Relaxed structures from a DFT study of these cases:
- the reaction O-H* + HfCl4 → O-HfCl3* + HCl at a full inhibitor layer of acetic acid (bound by AcOH + OH* → C2H3O2* + H2O; 3.4 per nm²), less one molecule per cell, on amorphous SiO2 with 4.1 OH per nm²
- HfCl4 adsorbed on a full inhibitor layer of acetic acid (bound by AcOH + OH* → C2H3O2* + H2O; 3.4 per nm²), less one molecule per cell, on amorphous SiO2 with 4.1 OH per nm²
- the reaction [C2H3O2]* + HfCl4 → Cl* + [C2H3O2]HfCl3 at a full inhibitor layer of acetic acid (bound by AcOH + OH* → C2H3O2* + H2O; 3.4 per nm²), less one molecule per cell, on amorphous SiO2 with 4.1 OH per nm²
- the reaction [C2H3O2]* + HfCl4 → Cl* + [C2H3O2]HfCl3 at a full inhibitor layer of acetic acid (bound by AcOH + OH* → C2H3O2* + H2O; 3.4 per nm²) on amorphous SiO2 with 4.1 OH per nm²
- the reaction O-H* + HfCl4 → O-HfCl3* + HCl at a full inhibitor layer of acetic acid (bound by AcOH + OH* → C2H3O2* + H2O; 3.4 per nm²) on amorphous SiO2 with 4.1 OH per nm²
- HfCl4 adsorbed on a full inhibitor layer of acetic acid (bound by AcOH + OH* → C2H3O2* + H2O; 3.4 per nm²) on amorphous SiO2 with 4.1 OH per nm²

They can include metastable forms and reference structures, such as a clean host or a free molecule. Learned potentials proposed many of the starting structures, and made any amorphous part.

A slab (C10H22O65Si29), relaxed in r2SCAN+rVV10 with the first 34 atoms held:
126
Lattice="12.0481 0 0 -0.1842 12.0409 0 0 0 27.5" pbc="T T F"
H 6.495 8.504 6
H 1.397 2.37 6.221
H 5.891 4.253 6.189
H 11.44 11.547 6.235
O 0.269 11.591 6.618
O 0.771 2.226 6.933
O 8.161 3.645 7.092
H 10.633 4.226 7.212
Si 6.606 3.958 7.436
Si 6.571 8.685 7.449
Si 0.771 0.764 7.654
O 7.192 10.182 7.743
H 2.94 4.14 7.884
Si 9.444 3.98 8.027
O 5.941 2.668 8.148
O 7.549 7.546 8.092
O 5.076 8.57 8.086
O 2.237 0.405 8.21
O 6.488 5.182 8.481
O 9.145 0.083 8.704
O 11.695 0.874 8.784
O 9.067 5.368 8.81
O 3.884 10.753 8.875
O 9.703 2.679 8.951
Si 7.654 6.183 8.968
Si 7.948 10.878 9
Si 3.326 0.06 9.347
Si 10.2 1.178 9.301
Si 4.285 9.267 9.312
O 8.806 9.659 9.647
O 2.968 8.441 9.835
O 6.863 11.426 10.101
O 5.329 9.28 10.562
O 2.308 11.819 10.685
Si 3.007 4.294 9.332
O 2.991 5.887 9.49
O 4.478 1.163 9.663
Si 5.362 2.518 9.662
O 4.382 3.749 9.99
O 1.802 3.56 10.133
O 7.3 6.464 10.517
Si 2.838 7.028 10.595
O 6.558 2.651 10.776
O 10.333 1.082 10.906
Si 9.209 9.474 11.211
O 1.41 6.795 11.327
O 10.699 9.987 11.472
O 11.757 3.247 11.58
O 4.134 7.044 11.59
Si 1.333 3.301 11.667
O 9.01 7.962 11.726
Si 7.107 11.47 11.714
Si 10.499 2.316 11.94
O 9.079 3.157 11.855
Si 7.653 7.107 11.949
Si 4.961 8.417 11.925
O 7.926 0.865 12.05
Si 7.604 2.435 11.989
Si 2.005 0.284 12.138
O 8.197 10.365 12.09
O 1.989 1.916 12.218
O 0.309 11.819 12.289
O 6.405 7.989 12.517
O 1.757 4.57 12.602
Si 1.218 6.097 12.798
Si 11.442 10.598 12.771
O 5.886 11.271 12.758
O 3.993 9.254 12.9
O 7.929 5.966 13.043
O 2.762 11.596 13.228
O 0.275 9.363 13.319
O 10.756 1.793 13.442
O 11.748 6.066 13.404
O 7.094 2.827 13.481
H 9.255 3.909 13.641
O 1.963 7.204 13.737
O 10.358 11.215 13.833
Si 3.35 10.289 13.978
H 5.262 6.312 14.05
H 5.638 4.609 14.209
Si 1.16 8.486 14.357
Si 5.899 11.368 14.404
Si 10.247 0.65 14.46
O 9.227 4.277 14.535
Si 8.539 5.742 14.522
C 5.242 5.471 14.745
O 6.146 0.863 14.846
O 8.709 1.007 14.776
Si 7.366 1.913 14.823
Si 11.279 6.527 14.906
O 9.696 6.836 14.865
O 2.28 9.5 14.911
O 7.16 10.443 14.929
O 4.53 10.755 14.963
H 4.22 5.287 15.065
O 0.998 0.214 15.226
O 1.511 4.82 15.442
O 0.071 7.843 15.384
O 7.437 5.936 15.7
H 9.4 9.51 15.737
O 10.974 0.677 15.941
C 6.087 5.794 15.931
C 0.211 0.302 16.136
O 7.208 2.847 16.146
O 11.474 5.356 16.052
C 0.562 4.629 16.164
C 7.568 10.482 16.236
H 8.197 8.478 16.48
C 8.635 9.479 16.512
O 5.684 5.96 17.045
O 7.087 11.247 17.029
H 11.592 3.049 17.14
O 9.208 2.7 17.18
H 1.347 2.97 17.224
C 8.041 2.963 17.238
C 0.472 3.612 17.248
H 9.059 9.655 17.497
C 0.318 12.035 17.567
H 1.391 11.996 17.731
H -0.113 11.056 17.795
H 0.019 0.716 18.223
H 0.416 4.127 18.209
H 6.93 4.466 18.234
C 7.301 3.458 18.431
H 6.429 2.828 18.608
H 7.959 3.456 19.294

A slab (C10H22O65Si29), relaxed in r2SCAN+rVV10 with the first 34 atoms held:
126
Lattice="12.0481 0 0 -0.1842 12.0409 0 0 0 27.5" pbc="T T F"
H 6.495 8.504 6
H 1.397 2.37 6.221
H 5.891 4.253 6.189
H 11.44 11.547 6.235
O 0.269 11.591 6.618
O 0.771 2.226 6.933
O 8.161 3.645 7.092
H 10.633 4.226 7.212
Si 6.606 3.958 7.436
Si 6.571 8.685 7.449
Si 0.771 0.764 7.654
O 7.192 10.182 7.743
H 2.94 4.14 7.884
Si 9.444 3.98 8.027
O 5.941 2.668 8.148
O 7.549 7.546 8.092
O 5.076 8.57 8.086
O 2.237 0.405 8.21
O 6.488 5.182 8.481
O 9.145 0.083 8.704
O 11.695 0.874 8.784
O 9.067 5.368 8.81
O 3.884 10.753 8.875
O 9.703 2.679 8.951
Si 7.654 6.183 8.968
Si 7.948 10.878 9
Si 3.326 0.06 9.347
Si 10.2 1.178 9.301
Si 4.285 9.267 9.312
O 8.806 9.659 9.647
O 2.968 8.441 9.835
O 6.863 11.426 10.101
O 5.329 9.28 10.562
O 2.308 11.819 10.685
Si 3 4.298 9.331
O 2.991 5.892 9.474
O 4.471 1.165 9.659
Si 5.353 2.521 9.658
O 4.372 3.751 9.984
O 1.796 3.59 10.156
O 7.306 6.464 10.512
Si 2.849 7.027 10.583
O 6.53 2.647 10.777
O 10.323 1.093 10.906
Si 9.204 9.484 11.214
O 1.409 6.807 11.304
O 10.69 10.006 11.484
O 11.728 3.265 11.552
O 4.137 7.033 11.582
Si 1.297 3.305 11.674
O 9.02 7.972 11.728
Si 7.104 11.484 11.713
O 9.037 3.173 11.769
Si 10.448 2.361 11.918
Si 7.689 7.074 11.948
Si 4.987 8.391 11.924
Si 7.589 2.464 11.982
Si 1.999 0.285 12.135
O 7.896 0.882 12.075
O 8.191 10.375 12.092
O 1.967 1.921 12.222
O 0.304 11.826 12.295
O 6.424 7.935 12.521
O 1.681 4.574 12.644
Si 1.156 6.114 12.754
Si 11.43 10.617 12.784
O 5.877 11.261 12.754
O 4.015 9.229 12.905
O 8.071 5.899 12.974
O 2.754 11.577 13.221
O 11.676 6.132 13.336
O 0.261 9.371 13.325
O 10.732 1.818 13.408
O 7.059 2.852 13.472
O 1.902 7.16 13.765
O 10.348 11.238 13.85
Si 3.349 10.267 13.964
Si 10.248 0.691 14.44
Si 1.129 8.482 14.359
Si 5.883 11.372 14.391
Si 8.534 5.678 14.497
O 9.162 4.211 14.654
O 6.136 0.867 14.832
O 8.707 1.031 14.791
Si 7.352 1.922 14.779
Si 11.268 6.509 14.877
O 9.673 6.765 14.944
O 2.286 9.463 14.898
O 7.152 10.464 14.94
O 4.521 10.749 14.958
O 0.954 0.104 15.237
O 7.13 5.981 15.328
O 0.021 7.848 15.38
H 9.407 3.869 15.546
H 9.498 9.699 15.706
O 11.76 5.251 15.802
O 10.994 0.845 15.903
C 0.254 0.552 16.113
O 7.242 2.776 16.177
C 7.607 10.529 16.221
H 8.356 8.549 16.351
H 4.885 5.292 16.496
C 8.723 9.571 16.463
H 5.126 7.022 16.611
C 6.915 5.874 16.651
O 9.294 3.09 17.037
C 5.474 6.062 16.996
O 7.135 11.283 17.035
C 8.129 2.813 17.207
C 11.916 5.092 17.153
O 7.805 5.648 17.438
C 0.684 0.864 17.502
H 9.126 9.713 17.462
H 0.699 1.951 17.618
O 0.597 4.234 17.561
H 1.675 0.458 17.683
H 11.342 7.059 17.748
H 10.044 5.864 17.799
C 11.107 6.022 17.999
H 5.33 6.01 18.071
H 12.009 0.475 18.218
H 7.225 1.429 18.496
C 7.503 2.486 18.514
H 6.588 3.064 18.636
H 11.319 5.839 19.048
H 8.198 2.684 19.323

A slab (C8ClH19O63Si29), relaxed in r2SCAN+rVV10 with the first 34 atoms held:
120
Lattice="12.0481 0 0 -0.1842 12.0409 0 0 0 27.5" pbc="T T F"
H 6.495 8.504 6
H 1.397 2.37 6.221
H 5.891 4.253 6.189
H 11.44 11.547 6.235
O 0.269 11.591 6.618
O 0.771 2.226 6.933
O 8.161 3.645 7.092
H 10.633 4.226 7.212
Si 6.606 3.958 7.436
Si 6.571 8.685 7.449
Si 0.771 0.764 7.654
O 7.192 10.182 7.743
H 2.94 4.14 7.884
Si 9.444 3.98 8.027
O 5.941 2.668 8.148
O 7.549 7.546 8.092
O 5.076 8.57 8.086
O 2.237 0.405 8.21
O 6.488 5.182 8.481
O 9.145 0.083 8.704
O 11.695 0.874 8.784
O 9.067 5.368 8.81
O 3.884 10.753 8.875
O 9.703 2.679 8.951
Si 7.654 6.183 8.968
Si 7.948 10.878 9
Si 3.326 0.06 9.347
Si 10.2 1.178 9.301
Si 4.285 9.267 9.312
O 8.806 9.659 9.647
O 2.968 8.441 9.835
O 6.863 11.426 10.101
O 5.329 9.28 10.562
O 2.308 11.819 10.685
Si 3.006 4.3 9.329
O 3 5.893 9.479
O 4.469 1.166 9.661
Si 5.354 2.52 9.658
O 4.377 3.751 9.987
O 1.799 3.577 10.133
O 7.309 6.465 10.515
Si 2.842 7.027 10.59
O 6.534 2.638 10.774
O 10.342 1.105 10.905
Si 9.204 9.483 11.213
O 1.409 6.788 11.313
O 10.69 10.016 11.476
O 11.744 3.29 11.558
O 4.132 7.042 11.592
O 9.044 3.186 11.741
Si 1.316 3.318 11.662
O 9.018 7.971 11.732
Si 7.109 11.488 11.713
Si 10.459 2.384 11.906
Si 4.976 8.406 11.927
Si 7.605 2.465 11.972
Si 7.678 7.087 11.951
Si 2.007 0.293 12.134
O 7.916 0.883 12.078
O 8.194 10.377 12.089
O 1.969 1.924 12.21
O 0.317 11.829 12.356
O 6.414 7.951 12.519
O 1.754 4.574 12.614
O 5.878 11.272 12.743
Si 1.214 6.106 12.788
Si 11.412 10.617 12.788
O 4.002 9.26 12.89
O 7.996 5.921 13.011
O 2.748 11.616 13.253
O 10.727 1.84 13.396
O 11.752 6.069 13.403
O 0.218 9.373 13.358
O 7.086 2.867 13.461
O 1.953 7.23 13.717
O 10.331 11.265 13.839
H 5.366 5.213 13.853
Si 3.364 10.289 13.969
Si 10.262 0.719 14.443
Si 1.144 8.497 14.362
Si 5.908 11.372 14.387
Si 8.554 5.693 14.507
O 9.233 4.235 14.602
O 6.164 0.875 14.809
O 8.741 1.091 14.846
Si 7.361 1.944 14.778
C 5.048 5.57 14.836
H 4.093 6.082 14.764
Si 11.28 6.519 14.904
O 9.696 6.807 14.866
O 2.266 9.524 14.893
O 7.187 10.477 14.903
O 4.535 10.774 14.954
C 6.089 6.476 15.403
O 0.081 7.822 15.396
H 9.454 3.908 15.5
H 4.952 4.685 15.471
O 1.578 4.934 15.553
O 7.318 5.857 15.56
H 9.422 9.55 15.7
O 5.933 7.609 15.752
Cl 11.406 0.844 16.116
O 7.14 2.833 16.141
O 11.483 5.345 16.056
C 7.582 10.497 16.213
C 0.636 4.761 16.288
H 8.218 8.515 16.448
C 8.664 9.511 16.482
O 7.08 11.244 17.012
O 9.127 3.279 17.088
C 7.93 3.117 17.191
C 0.632 3.942 17.534
H 9.098 9.693 17.461
H 1.494 3.282 17.55
H 11.749 3.385 17.619
H 6.392 4.004 18.336
H 0.682 4.625 18.386
C 7.159 3.237 18.459
H 6.645 2.295 18.655
H 7.82 3.493 19.28

A molecule (C2Cl3H3HfO2), relaxed in r2SCAN+rVV10:
11
C2Cl3H3HfO2
C 1.979 0.737 -0.263
C 0.592 0.237 -0.123
O 0.12 -0.066 1.035
O -0.184 0.08 -1.112
H 2.098 1.629 0.354
H 2.208 0.956 -1.301
H 2.666 -0.013 0.13
Hf -1.76 -0.657 0.229
Cl -1.917 -2.72 -0.8
Cl -2.501 -1.07 2.398
Cl -3.299 0.886 -0.547

A slab (C8Cl4H20HfO64Si29), relaxed in r2SCAN+rVV10 with the first 34 atoms held:
126
Lattice="12.0481 0 0 -0.1842 12.0409 0 0 0 27.5" pbc="T T F"
H 6.495 8.504 6
H 1.397 2.37 6.221
H 5.891 4.253 6.189
H 11.44 11.547 6.235
O 0.269 11.591 6.618
O 0.771 2.226 6.933
O 8.161 3.645 7.092
H 10.633 4.226 7.212
Si 6.606 3.958 7.436
Si 6.571 8.685 7.449
Si 0.771 0.764 7.654
O 7.192 10.182 7.743
H 2.94 4.14 7.884
Si 9.444 3.98 8.027
O 5.941 2.668 8.148
O 7.549 7.546 8.092
O 5.076 8.57 8.086
O 2.237 0.405 8.21
O 6.488 5.182 8.481
O 9.145 0.083 8.704
O 11.695 0.874 8.784
O 9.067 5.368 8.81
O 3.884 10.753 8.875
O 9.703 2.679 8.951
Si 7.654 6.183 8.968
Si 7.948 10.878 9
Si 3.326 0.06 9.347
Si 10.2 1.178 9.301
Si 4.285 9.267 9.312
O 8.806 9.659 9.647
O 2.968 8.441 9.835
O 6.863 11.426 10.101
O 5.329 9.28 10.562
O 2.308 11.819 10.685
Si 2.998 4.301 9.331
O 3.008 5.896 9.467
O 4.471 1.164 9.661
Si 5.351 2.522 9.655
O 4.364 3.745 9.988
O 1.786 3.608 10.157
O 7.321 6.467 10.519
Si 2.856 7.025 10.581
O 6.539 2.668 10.755
O 10.341 1.098 10.905
Si 9.22 9.499 11.211
O 1.42 6.788 11.301
O 10.703 10.037 11.469
O 11.732 3.28 11.582
O 4.145 7.034 11.583
Si 1.301 3.316 11.68
O 9.033 7.985 11.734
Si 7.105 11.48 11.714
O 9.043 3.17 11.769
Si 10.455 2.356 11.936
Si 7.699 7.097 11.95
Si 4.984 8.403 11.925
O 7.883 0.888 12.048
Si 7.59 2.468 11.964
Si 2.024 0.29 12.142
O 8.208 10.386 12.091
O 1.966 1.924 12.212
O 0.356 11.789 12.396
O 6.423 7.944 12.523
O 1.727 4.573 12.655
Si 1.2 6.119 12.768
Si 11.422 10.592 12.809
O 5.893 11.232 12.759
O 3.997 9.237 12.891
O 8.051 5.93 13.005
O 2.81 11.638 13.237
O 0.181 9.299 13.347
O 10.743 1.794 13.412
O 7.023 2.867 13.437
O 11.736 6.09 13.381
H 5.764 5.264 13.54
O 1.943 7.194 13.746
O 10.363 11.237 13.87
Si 3.363 10.288 13.959
H 4.485 6.191 14.38
Si 1.132 8.479 14.38
Si 5.896 11.361 14.402
Si 10.228 0.685 14.471
C 5.202 5.367 14.46
Si 8.584 5.633 14.491
O 9.212 4.159 14.555
O 8.662 1.045 14.704
Si 7.308 1.918 14.74
H 4.619 4.462 14.653
O 6.089 0.874 14.79
O 2.223 9.559 14.846
Si 11.32 6.481 14.918
O 9.721 6.699 14.962
O 7.159 10.479 14.977
O 4.538 10.72 14.96
H 9.459 3.786 15.429
O 0.072 7.8 15.419
O 7.347 5.841 15.567
C 6.038 5.624 15.664
H 9.402 9.468 15.782
O 10.993 0.774 15.887
O 11.643 5.193 15.903
O 7.184 2.813 16.113
C 7.674 10.61 16.243
H 0.416 2.685 16.446
O 1.767 5.351 16.401
H 10.576 1.355 16.536
C 0.709 4.745 16.504
H 8.109 8.561 16.548
C 8.636 9.518 16.557
O 5.55 5.675 16.779
O 9.249 2.935 16.961
O 7.365 11.521 16.965
Cl 3.501 7.776 17.107
C 8.043 2.879 17.151
C 0.479 3.466 17.212
Cl 3.883 3.271 17.344
H 9.086 9.685 17.531
H 11.571 3.495 17.73
H 1.294 3.23 17.883
Hf 3.607 5.568 17.978
C 7.381 2.929 18.47
H 6.775 3.839 18.528
H 6.686 2.093 18.56
H 8.118 2.922 19.265
Cl 1.766 5.572 19.454
Cl 5.113 5.707 19.767

A slab (C8Cl4H20HfO64Si29), relaxed in r2SCAN+rVV10 with the first 34 atoms held:
126
Lattice="12.0481 0 0 -0.1842 12.0409 0 0 0 27.5" pbc="T T F"
H 6.495 8.504 6
H 1.397 2.37 6.221
H 5.891 4.253 6.189
H 11.44 11.547 6.235
O 0.269 11.591 6.618
O 0.771 2.226 6.933
O 8.161 3.645 7.092
H 10.633 4.226 7.212
Si 6.606 3.958 7.436
Si 6.571 8.685 7.449
Si 0.771 0.764 7.654
O 7.192 10.182 7.743
H 2.94 4.14 7.884
Si 9.444 3.98 8.027
O 5.941 2.668 8.148
O 7.549 7.546 8.092
O 5.076 8.57 8.086
O 2.237 0.405 8.21
O 6.488 5.182 8.481
O 9.145 0.083 8.704
O 11.695 0.874 8.784
O 9.067 5.368 8.81
O 3.884 10.753 8.875
O 9.703 2.679 8.951
Si 7.654 6.183 8.968
Si 7.948 10.878 9
Si 3.326 0.06 9.347
Si 10.2 1.178 9.301
Si 4.285 9.267 9.312
O 8.806 9.659 9.647
O 2.968 8.441 9.835
O 6.863 11.426 10.101
O 5.329 9.28 10.562
O 2.308 11.819 10.685
Si 3.001 4.296 9.328
O 2.993 5.891 9.465
O 4.47 1.165 9.662
Si 5.353 2.522 9.66
O 4.373 3.751 9.986
O 1.795 3.573 10.137
O 7.325 6.455 10.523
Si 2.839 7.022 10.579
O 6.529 2.642 10.783
O 10.341 1.104 10.906
Si 9.195 9.485 11.219
O 1.405 6.776 11.299
O 10.677 10.023 11.497
O 11.74 3.277 11.574
O 4.128 7.03 11.579
Si 1.312 3.309 11.665
O 9.014 7.975 11.746
Si 7.108 11.499 11.704
O 9.04 3.181 11.761
Si 10.454 2.37 11.926
Si 4.971 8.392 11.915
Si 7.598 2.465 11.982
Si 7.675 7.085 11.963
Si 2.011 0.287 12.137
O 7.923 0.886 12.065
O 8.173 10.374 12.092
O 1.97 1.917 12.216
O 0.33 11.807 12.36
O 6.408 7.953 12.502
O 1.753 4.566 12.616
O 5.852 11.325 12.722
Si 1.221 6.101 12.777
Si 11.416 10.609 12.808
O 3.997 9.251 12.876
O 7.997 5.937 13.042
O 2.76 11.611 13.258
O 10.723 1.819 13.412
O 11.759 6.06 13.4
O 0.21 9.35 13.371
O 7.059 2.835 13.477
O 1.959 7.231 13.697
O 10.376 11.259 13.884
Si 3.357 10.269 13.959
Si 1.144 8.476 14.365
Si 5.875 11.394 14.354
Si 10.266 0.708 14.486
O 9.254 4.191 14.525
Si 8.582 5.655 14.512
O 8.702 1.025 14.796
Si 7.362 1.922 14.792
O 7.232 10.515 14.784
O 6.151 0.857 14.887
Si 11.315 6.471 14.919
O 9.723 6.744 14.935
O 2.268 9.508 14.893
O 4.551 10.726 14.941
H 9.575 3.847 15.38
O 0.099 7.784 15.412
O 6.767 7.797 15.399
H 9.234 9.155 15.377
O 1.681 5.044 15.562
O 7.338 5.645 15.608
H 4.554 5.855 15.688
C 6.486 6.691 15.786
O 11.079 0.815 15.878
O 11.544 5.235 16.003
C 7.587 10.327 16.03
O 7.23 2.779 16.194
C 0.719 4.675 16.192
C 8.882 9.661 16.268
C 5.208 6.3 16.445
H 10.666 1.388 16.537
H 0.66 2.628 16.645
H 9.6 10.43 16.573
O 9.332 3.024 16.947
H 4.722 7.181 16.856
O 6.858 10.757 16.933
C 8.13 3.052 17.149
H 8.775 8.964 17.099
C 0.716 3.572 17.194
H 5.368 5.546 17.213
H 1.656 3.576 17.741
H 11.911 3.634 17.865
C 7.511 3.446 18.442
H 7.243 4.505 18.368
Cl 4.949 0.252 18.588
H 6.601 2.879 18.63
Cl 8.89 0.162 18.814
Cl 6.541 8.685 19.1
Hf 6.666 11.041 19.096
H 8.229 3.324 19.247
Cl 6.617 11.285 21.417

A slab (C8Cl4H20HfO64Si29), relaxed in r2SCAN+rVV10 with the first 34 atoms held:
126
Lattice="12.0481 0 0 -0.1842 12.0409 0 0 0 27.5" pbc="T T F"
H 6.495 8.504 6
H 1.397 2.37 6.221
H 5.891 4.253 6.189
H 11.44 11.547 6.235
O 0.269 11.591 6.618
O 0.771 2.226 6.933
O 8.161 3.645 7.092
H 10.633 4.226 7.212
Si 6.606 3.958 7.436
Si 6.571 8.685 7.449
Si 0.771 0.764 7.654
O 7.192 10.182 7.743
H 2.94 4.14 7.884
Si 9.444 3.98 8.027
O 5.941 2.668 8.148
O 7.549 7.546 8.092
O 5.076 8.57 8.086
O 2.237 0.405 8.21
O 6.488 5.182 8.481
O 9.145 0.083 8.704
O 11.695 0.874 8.784
O 9.067 5.368 8.81
O 3.884 10.753 8.875
O 9.703 2.679 8.951
Si 7.654 6.183 8.968
Si 7.948 10.878 9
Si 3.326 0.06 9.347
Si 10.2 1.178 9.301
Si 4.285 9.267 9.312
O 8.806 9.659 9.647
O 2.968 8.441 9.835
O 6.863 11.426 10.101
O 5.329 9.28 10.562
O 2.308 11.819 10.685
Si 2.997 4.3 9.331
O 3.002 5.896 9.468
O 4.471 1.165 9.662
Si 5.351 2.522 9.655
O 4.366 3.747 9.989
O 1.786 3.605 10.156
O 7.319 6.469 10.518
Si 2.854 7.026 10.582
O 6.541 2.667 10.755
O 10.341 1.096 10.906
Si 9.219 9.499 11.212
O 1.417 6.793 11.304
O 10.7 10.042 11.471
O 11.732 3.276 11.583
O 4.145 7.032 11.581
Si 1.302 3.315 11.68
O 9.037 7.983 11.733
Si 7.103 11.478 11.714
O 9.044 3.166 11.773
Si 10.456 2.353 11.938
Si 7.701 7.095 11.948
Si 4.985 8.401 11.925
O 7.882 0.884 12.05
Si 7.59 2.465 11.965
Si 2.024 0.29 12.143
O 8.203 10.381 12.093
O 1.968 1.924 12.213
O 0.355 11.792 12.398
O 6.424 7.94 12.523
O 1.725 4.575 12.652
Si 1.195 6.119 12.768
Si 11.421 10.595 12.811
O 5.889 11.228 12.757
O 3.996 9.232 12.891
O 8.059 5.925 12.996
O 2.81 11.633 13.236
O 0.183 9.301 13.344
O 10.742 1.792 13.414
O 7.02 2.864 13.436
O 11.73 6.09 13.38
H 5.776 5.215 13.495
O 1.936 7.192 13.75
O 10.362 11.237 13.875
Si 3.361 10.283 13.959
H 4.454 6.126 14.286
C 5.199 5.332 14.405
Si 1.128 8.479 14.381
Si 5.892 11.358 14.4
Si 10.224 0.686 14.474
Si 8.574 5.632 14.491
O 9.196 4.157 14.574
H 4.645 4.413 14.622
O 8.658 1.047 14.704
Si 7.303 1.917 14.74
O 6.083 0.871 14.785
O 2.223 9.554 14.848
Si 11.313 6.482 14.917
O 9.713 6.697 14.963
O 7.153 10.477 14.979
O 4.536 10.717 14.96
O 0.063 7.803 15.417
H 9.426 3.783 15.454
O 7.318 5.857 15.544
C 6.004 5.656 15.613
H 9.35 9.402 15.813
O 10.987 0.778 15.892
O 11.645 5.196 15.902
O 7.177 2.803 16.117
C 7.655 10.603 16.25
H 0.404 2.696 16.413
O 1.765 5.372 16.411
H 10.574 1.364 16.538
C 0.713 4.753 16.502
H 8.025 8.547 16.587
C 8.583 9.487 16.584
O 5.483 5.769 16.708
O 9.238 2.941 16.968
O 7.36 11.526 16.963
C 8.035 2.849 17.158
C 0.493 3.462 17.192
Cl 3.414 7.829 17.208
Cl 3.912 3.301 17.291
H 9.033 9.652 17.559
H 11.595 3.49 17.732
H 1.32 3.209 17.843
Hf 3.603 5.588 17.972
H 6.781 1.899 18.548
C 7.373 2.814 18.477
H 6.666 3.645 18.552
H 8.109 2.867 19.274
Cl 1.798 5.485 19.487
Cl 5.158 5.712 19.72

A slab (C8H20O64Si29), relaxed in r2SCAN+rVV10 with the first 34 atoms held:
121
Lattice="12.0481 0 0 -0.1842 12.0409 0 0 0 27.5" pbc="T T F"
H 6.495 8.504 6
H 1.397 2.37 6.221
H 5.891 4.253 6.189
H 11.44 11.547 6.235
O 0.269 11.591 6.618
O 0.771 2.226 6.933
O 8.161 3.645 7.092
H 10.633 4.226 7.212
Si 6.606 3.958 7.436
Si 6.571 8.685 7.449
Si 0.771 0.764 7.654
O 7.192 10.182 7.743
H 2.94 4.14 7.884
Si 9.444 3.98 8.027
O 5.941 2.668 8.148
O 7.549 7.546 8.092
O 5.076 8.57 8.086
O 2.237 0.405 8.21
O 6.488 5.182 8.481
O 9.145 0.083 8.704
O 11.695 0.874 8.784
O 9.067 5.368 8.81
O 3.884 10.753 8.875
O 9.703 2.679 8.951
Si 7.654 6.183 8.968
Si 7.948 10.878 9
Si 3.326 0.06 9.347
Si 10.2 1.178 9.301
Si 4.285 9.267 9.312
O 8.806 9.659 9.647
O 2.968 8.441 9.835
O 6.863 11.426 10.101
O 5.329 9.28 10.562
O 2.308 11.819 10.685
Si 3.001 4.298 9.326
O 3.008 5.893 9.466
O 4.472 1.163 9.662
Si 5.351 2.522 9.655
O 4.367 3.746 9.988
O 1.789 3.58 10.129
O 7.315 6.459 10.523
Si 2.846 7.022 10.58
O 6.539 2.662 10.757
O 10.339 1.102 10.906
Si 9.2 9.485 11.218
O 1.412 6.776 11.295
O 10.684 10.016 11.495
O 11.742 3.279 11.569
O 4.135 7.039 11.584
Si 1.313 3.313 11.658
O 9.008 7.974 11.743
Si 7.105 11.491 11.712
O 9.047 3.182 11.758
Si 10.459 2.368 11.925
Si 4.972 8.405 11.92
Si 7.598 2.474 11.959
Si 7.67 7.085 11.963
Si 2.006 0.291 12.133
O 7.896 0.893 12.052
O 8.193 10.384 12.095
O 1.971 1.922 12.207
O 0.323 11.816 12.354
O 6.408 7.96 12.522
O 1.763 4.568 12.608
Si 1.229 6.102 12.774
Si 11.416 10.612 12.806
O 5.879 11.269 12.75
O 3.999 9.255 12.889
O 7.974 5.936 13.048
O 2.751 11.617 13.254
O 10.732 1.82 13.409
O 7.042 2.87 13.438
O 11.763 6.065 13.381
O 0.219 9.358 13.364
O 1.967 7.234 13.692
O 10.376 11.26 13.886
Si 3.355 10.285 13.965
H 5.598 4.814 14.093
H 5.169 6.501 14.306
Si 1.151 8.481 14.358
Si 5.889 11.384 14.39
Si 10.241 0.712 14.474
Si 8.557 5.702 14.533
O 9.196 4.221 14.579
O 8.671 1.044 14.73
Si 7.327 1.931 14.742
O 6.102 0.889 14.806
C 5.215 5.537 14.816
Si 11.307 6.489 14.893
O 9.725 6.787 14.879
O 2.267 9.514 14.893
O 7.152 10.485 14.945
O 4.53 10.751 14.957
H 4.22 5.254 15.151
H 9.497 3.885 15.443
O 0.105 7.787 15.4
O 1.634 5.002 15.483
O 7.441 5.949 15.696
H 9.444 9.576 15.716
O 11.011 0.835 15.89
O 11.517 5.255 15.988
C 6.133 5.653 15.989
O 7.202 2.816 16.124
C 0.685 4.673 16.153
C 7.64 10.576 16.219
H 8.215 8.545 16.418
H 10.572 1.432 16.511
C 8.672 9.535 16.486
H 0.483 2.651 16.677
O 9.259 2.91 17.011
O 7.256 11.415 16.992
O 5.811 5.553 17.138
C 8.051 2.881 17.168
C 0.691 3.598 17.184
H 9.103 9.68 17.472
H 1.681 3.527 17.628
H 11.972 3.76 17.938
C 7.352 2.952 18.473
H 6.7 3.829 18.464
H 6.717 2.07 18.579
H 8.071 3.011 19.285
